Relaxed structures from a DFT study of a free-standing 0.43 nm thick (001) film of TiSi2 (Fddd); with a the shortest axis and c the longest, 2 atomic layers

They can include metastable forms, forms that only their symmetry keeps from distorting, and reference structures, such as a clean host or a free molecule. Many lattices were held, and may come from another functional.

A film (4 Si and 2 Ti atoms), relaxed in PBEsol:
6
Lattice="4.7607 0 0 -2.3597 4.1347 0 0 0 17.1" pbc="T T F"
Si 2.239 1.295 7.447
Si 0.162 2.839 7.447
Ti 0 0 7.651
Ti -1.18 2.067 9.449
Si 1.342 0.772 9.653
Si 1.059 3.363 9.653

A film (4 Si and 2 Ti atoms), relaxed in r2SCAN:
6
Lattice="4.7607 0 0 -2.3597 4.1347 0 0 0 17.1" pbc="T T F"
Si 2.218 1.281 7.441
Si 0.183 2.854 7.441
Ti 0 0 7.67
Ti -1.18 2.067 9.43
Si 1.363 0.786 9.659
Si 1.038 3.349 9.659
